Relaxed point defects in CaPd5 (Cmmm)

Each is one defect in a periodic cell, named by the atoms that it adds and removes. Nearby atoms may have rearranged, and its site needn't be the most stable one. Unless it was free, the lattice is the bulk crystal's, which may come from another functional.

One interstitial H atom (Ca2HPd10), relaxed in r2SCAN with the lattice free:
13
Lattice="-0.0042 4.0306 4.0153 -0.0217 4.0262 -4.011 -6.1549 -6.0234 -0.0165" pbc="T T T"
Pd -0.198 1.995 -2.054
Pd -2.198 -0.069 -2.002
Pd -4.084 1.935 -2.023
Pd -2.179 -2.042 -0.03
Pd -4.136 -0.038 -0.011
Ca -0.064 -0.028 -0.009
Pd -2.195 1.96 0.014
Pd -4.097 4.007 0.037
Ca -0.09 3.968 0.002
Pd -2.194 -0.023 1.989
Pd -4.141 1.981 1.999
Pd -0.068 1.965 2.019
H -4.829 -0.591 2.556
